Relaxed structures: Fd-3m Si(110) on P212121 BaSiO3(001)

5 cells of Si(110) on 4 of BaSiO3(001), with [001] along [010]; the film is strained by +2.7% and −4.8% in the plane and +0.1% along its normal. The learned potential PET-MAD placed the film on the substrate, for up to three pairs of terminations. DFT then relaxed up to 6 Å on each side of the interface, with the rest of the substrate held and the rest of the film rigid, and the same atoms of each slab alone.

The interface (Ba24H10O72Si144), relaxed in r2SCAN+rVV10:
250
Lattice="0 5.5765 0 -18.2777 0 0 0 0 56" pbc="T T F"
O -14.805 2.272 7.603
O -10.235 2.272 7.603
O -5.666 2.272 7.603
O -1.097 2.272 7.603
Ba -17.02 3.793 7.893
Ba -12.45 3.793 7.893
Ba -7.881 3.793 7.893
Ba -3.311 3.793 7.893
O -14.811 5.154 8.39
O -10.241 5.154 8.39
O -5.672 5.154 8.39
O -1.102 5.154 8.39
Si -14.507 1.128 8.659
Si -9.937 1.128 8.659
Si -5.368 1.128 8.659
Si -0.798 1.128 8.659
O -17.437 1.173 9.04
O -12.868 1.173 9.04
O -8.299 1.173 9.04
O -3.729 1.173 9.04
O -15.151 1.515 10.169
O -10.582 1.515 10.169
O -6.013 1.515 10.169
O -1.443 1.515 10.169
Si -16.775 1.656 10.488
Si -12.206 1.656 10.488
Si -7.636 1.656 10.488
Si -3.067 1.656 10.488
O -17.072 3.227 10.677
O -12.503 3.227 10.677
O -7.934 3.227 10.677
O -3.364 3.227 10.677
Ba -14.733 4.535 11.343
Ba -10.164 4.535 11.343
Ba -5.594 4.535 11.343
Ba -1.025 4.535 11.343
O -17.119 0.664 11.692
O -12.549 0.664 11.692
O -7.98 0.664 11.692
O -3.41 0.664 11.692
O -14.866 3.43 13.726
O -10.297 3.43 13.726
O -5.727 3.43 13.726
O -1.158 3.43 13.726
Ba -17.224 1.756 14.05
Ba -12.654 1.756 14.05
Ba -8.085 1.756 14.05
Ba -3.515 1.756 14.05
O -14.879 0.448 14.637
O -10.31 0.448 14.637
O -5.741 0.448 14.637
O -1.171 0.448 14.637
Si -15.179 4.471 14.9
Si -10.61 4.471 14.9
Si -6.04 4.471 14.9
Si -1.471 4.471 14.9
O -16.802 4.358 15.269
O -12.232 4.358 15.269
O -7.663 4.358 15.269
O -3.093 4.358 15.269
O -14.517 4.007 16.358
O -9.948 4.007 16.358
O -5.378 4.007 16.358
O -0.809 4.007 16.358
Si -17.464 3.893 16.727
Si -12.895 3.893 16.727
Si -8.325 3.893 16.727
Si -3.756 3.893 16.727
O -17.164 2.341 16.99
O -12.595 2.341 16.99
O -8.025 2.341 16.99
O -3.456 2.341 16.99
Ba -14.939 1.032 17.578
Ba -10.37 1.032 17.578
Ba -5.8 1.032 17.578
Ba -1.231 1.032 17.578
O -17.151 4.935 17.901
O -12.582 4.935 17.901
O -8.012 4.935 17.901
O -3.443 4.935 17.901
O -5.436 2.031 20.008
O -14.671 2.119 19.989
O -10.451 2.1 20.046
O -1.04 2.065 19.96
Ba -17.036 3.682 20.167
Ba -3.33 3.734 20.244
Ba -12.481 3.811 20.239
Ba -7.868 3.813 20.249
O -14.918 5.066 20.552
O -1.135 5.021 20.664
O -10.038 5.137 20.844
O -5.734 5.054 20.833
Si -14.52 0.944 21.061
Si -0.768 0.943 21.062
Si -5.33 0.976 21.208
Si -10.022 1.113 21.232
O -17.451 0.877 21.532
O -12.962 0.751 21.62
O -8.529 1.705 21.708
O -3.784 0.805 21.813
O -15.204 1.338 22.531
O -1.4 1.377 22.531
O -6.119 1.587 22.545
O -10.774 1.266 22.722
Si -16.79 1.552 22.903
O -17.098 3.112 22.899
O -12.663 3.074 22.862
Si -7.66 1.246 23.05
Si -12.386 1.509 22.988
Si -2.954 1.54 23.04
O -3.286 3.094 23.047
O -7.864 5.263 23.22
Ba -10.155 4.129 23.631
Ba -14.762 4.343 23.636
Ba -0.954 4.372 23.629
Ba -5.571 4.125 23.793
O -17.103 0.554 24.184
O -7.966 2.376 24.22
O -12.915 0.637 24.278
O -3.026 0.579 24.374
Si -17.114 1.048 25.924
Si -2.661 1.091 26.041
Si -13.228 1.161 25.963
Si -8.033 1.933 25.965
Si -15.229 2.335 25.993
Si -0.729 2.339 25.995
Si -9.98 0.747 26.077
Si -6.085 0.752 26.087
Si -11.439 2.549 26.158
Si -4.509 2.344 26.414
Si -8.015 3.618 27.739
Si -17.108 5.06 27.736
Si -2.492 5.113 27.844
Si -13.412 5.15 27.785
Si -0.681 3.644 27.904
Si -15.231 3.676 27.879
Si -9.78 5.114 28.021
Si -6.231 5.096 28.035
Si -11.61 3.73 28.101
Si -4.356 3.793 28.146
Si -17.105 0.868 29.744
Si -13.491 0.88 29.788
Si -2.458 0.89 29.804
Si -0.644 2.339 29.847
Si -15.293 2.355 29.827
Si -7.995 2.388 29.79
Si -9.777 0.916 29.889
Si -6.21 0.923 29.886
Si -11.655 2.29 29.908
Si -4.317 2.273 29.912
Si -15.292 3.692 31.767
Si -11.636 3.692 31.767
Si -7.981 3.692 31.767
Si -4.325 3.692 31.767
Si -0.669 3.692 31.767
Si -17.12 5.123 31.767
Si -13.464 5.123 31.767
Si -9.809 5.123 31.767
Si -6.153 5.123 31.767
Si -2.497 5.123 31.767
Si -17.119 0.903 33.688
Si -13.464 0.903 33.688
Si -9.808 0.903 33.688
Si -6.153 0.903 33.688
Si -2.497 0.903 33.688
Si -15.292 2.334 33.688
Si -11.636 2.334 33.688
Si -7.981 2.334 33.688
Si -4.325 2.334 33.688
Si -0.67 2.334 33.688
Si -15.292 3.692 35.609
Si -11.636 3.692 35.609
Si -7.981 3.692 35.609
Si -4.325 3.692 35.609
Si -0.669 3.692 35.609
Si -17.12 5.123 35.609
Si -13.464 5.123 35.609
Si -9.809 5.123 35.609
Si -6.153 5.123 35.609
Si -2.497 5.123 35.609
Si -17.119 0.903 37.53
Si -13.464 0.903 37.53
Si -9.808 0.903 37.53
Si -6.153 0.903 37.53
Si -2.497 0.903 37.53
Si -15.292 2.334 37.53
Si -11.636 2.334 37.53
Si -7.981 2.334 37.53
Si -4.325 2.334 37.53
Si -0.67 2.334 37.53
Si -15.292 3.692 39.451
Si -11.636 3.692 39.451
Si -7.981 3.692 39.451
Si -4.325 3.692 39.451
Si -0.669 3.692 39.451
Si -17.12 5.123 39.451
Si -13.464 5.123 39.451
Si -9.809 5.123 39.451
Si -6.153 5.123 39.451
Si -2.497 5.123 39.451
Si -17.119 0.903 41.372
Si -13.464 0.903 41.372
Si -9.808 0.903 41.372
Si -6.153 0.903 41.372
Si -2.497 0.903 41.372
Si -15.292 2.334 41.372
Si -11.636 2.334 41.372
Si -7.981 2.334 41.372
Si -4.325 2.334 41.372
Si -0.67 2.334 41.372
Si -15.287 3.697 43.286
Si -11.632 3.697 43.286
Si -7.976 3.697 43.286
Si -4.321 3.697 43.286
Si -0.665 3.697 43.286
Si -17.115 5.121 43.286
Si -13.46 5.121 43.286
Si -9.804 5.121 43.286
Si -6.149 5.121 43.286
Si -2.493 5.121 43.286
Si -17.112 0.911 45.196
Si -13.457 0.911 45.196
Si -9.801 0.911 45.196
Si -6.146 0.911 45.196
Si -2.49 0.911 45.196
Si -15.284 2.335 45.198
Si -11.628 2.335 45.198
Si -7.973 2.335 45.198
Si -4.317 2.335 45.198
Si -0.662 2.335 45.198
Si -15.285 3.71 47.092
Si -11.63 3.71 47.092
Si -7.974 3.71 47.092
Si -4.318 3.71 47.092
Si -0.663 3.71 47.092
Si -17.112 5.114 47.091
Si -13.457 5.114 47.091
Si -9.801 5.114 47.091
Si -6.146 5.114 47.091
Si -2.49 5.114 47.091
H -17.112 0.383 48.325
H -13.457 0.383 48.325
H -9.801 0.383 48.325
H -6.146 0.383 48.325
H -2.49 0.383 48.325
H -15.282 2.864 48.324
H -11.626 2.864 48.324
H -7.971 2.864 48.324
H -4.315 2.864 48.324
H -0.659 2.864 48.324

The strained slab of Fd-3m Si(110) alone (H10Si120), relaxed in r2SCAN+rVV10:
130
Lattice="0 5.5765 0 -18.2777 0 0 0 0 35.84" pbc="T T F"
Si -15.279 2.548 6.632
Si -11.624 2.548 6.633
Si -7.968 2.547 6.633
Si -4.312 2.547 6.633
Si -0.656 2.548 6.633
Si -17.106 1.388 7.409
Si -13.451 1.388 7.408
Si -9.796 1.388 7.409
Si -6.14 1.388 7.409
Si -2.484 1.388 7.409
Si -15.279 3.679 8.724
Si -11.624 3.679 8.724
Si -7.968 3.679 8.725
Si -4.313 3.679 8.725
Si -0.657 3.679 8.725
Si -17.107 5.122 8.804
Si -13.452 5.122 8.804
Si -9.796 5.122 8.804
Si -6.14 5.122 8.804
Si -2.485 5.122 8.804
Si -17.107 0.938 10.723
Si -13.452 0.938 10.723
Si -9.796 0.938 10.723
Si -6.14 0.937 10.723
Si -2.485 0.937 10.723
Si -15.279 2.384 10.698
Si -11.624 2.384 10.698
Si -7.968 2.384 10.698
Si -4.312 2.384 10.698
Si -0.657 2.384 10.698
Si -15.279 3.72 12.642
Si -11.624 3.72 12.642
Si -7.968 3.72 12.642
Si -4.312 3.72 12.642
Si -0.657 3.72 12.642
Si -17.107 5.151 12.642
Si -13.452 5.151 12.642
Si -9.796 5.151 12.642
Si -6.141 5.151 12.642
Si -2.485 5.151 12.642
Si -17.107 0.932 14.563
Si -13.451 0.932 14.563
Si -9.796 0.932 14.563
Si -6.14 0.932 14.563
Si -2.485 0.932 14.563
Si -15.279 2.362 14.563
Si -11.624 2.362 14.563
Si -7.968 2.362 14.563
Si -4.313 2.362 14.563
Si -0.657 2.362 14.563
Si -15.279 3.72 16.484
Si -11.624 3.72 16.484
Si -7.968 3.72 16.484
Si -4.312 3.72 16.484
Si -0.657 3.72 16.484
Si -17.107 5.151 16.484
Si -13.452 5.151 16.484
Si -9.796 5.151 16.484
Si -6.141 5.151 16.484
Si -2.485 5.151 16.484
Si -17.107 0.932 18.405
Si -13.451 0.932 18.405
Si -9.796 0.932 18.405
Si -6.14 0.932 18.405
Si -2.485 0.932 18.405
Si -15.279 2.362 18.405
Si -11.624 2.362 18.405
Si -7.968 2.362 18.405
Si -4.313 2.362 18.405
Si -0.657 2.362 18.405
Si -15.279 3.72 20.326
Si -11.624 3.72 20.326
Si -7.968 3.72 20.326
Si -4.312 3.72 20.326
Si -0.657 3.72 20.326
Si -17.107 5.151 20.326
Si -13.452 5.151 20.326
Si -9.796 5.151 20.326
Si -6.141 5.151 20.326
Si -2.485 5.151 20.326
Si -17.107 0.932 22.247
Si -13.451 0.932 22.247
Si -9.796 0.932 22.247
Si -6.14 0.932 22.247
Si -2.485 0.932 22.247
Si -15.279 2.362 22.247
Si -11.624 2.362 22.247
Si -7.968 2.362 22.247
Si -4.313 2.362 22.247
Si -0.657 2.362 22.247
Si -15.275 3.725 24.16
Si -11.619 3.725 24.16
Si -7.964 3.725 24.16
Si -4.308 3.725 24.16
Si -0.653 3.725 24.16
Si -17.103 5.149 24.161
Si -13.447 5.149 24.161
Si -9.792 5.149 24.161
Si -6.136 5.149 24.161
Si -2.481 5.149 24.161
Si -17.1 0.939 26.071
Si -13.444 0.939 26.071
Si -9.789 0.939 26.071
Si -6.133 0.939 26.071
Si -2.478 0.939 26.071
Si -15.272 2.363 26.073
Si -11.616 2.363 26.073
Si -7.96 2.363 26.073
Si -4.305 2.363 26.073
Si -0.649 2.363 26.073
Si -15.273 3.739 27.966
Si -11.617 3.739 27.966
Si -7.962 3.739 27.966
Si -4.306 3.739 27.966
Si -0.65 3.739 27.966
Si -17.1 5.142 27.966
Si -13.444 5.142 27.966
Si -9.789 5.142 27.966
Si -6.133 5.142 27.966
Si -2.478 5.142 27.966
H -17.1 0.411 29.2
H -13.444 0.411 29.2
H -9.789 0.411 29.2
H -6.133 0.411 29.2
H -2.477 0.411 29.2
H -15.269 2.892 29.198
H -11.614 2.892 29.198
H -7.958 2.892 29.198
H -4.303 2.892 29.198
H -0.647 2.892 29.198
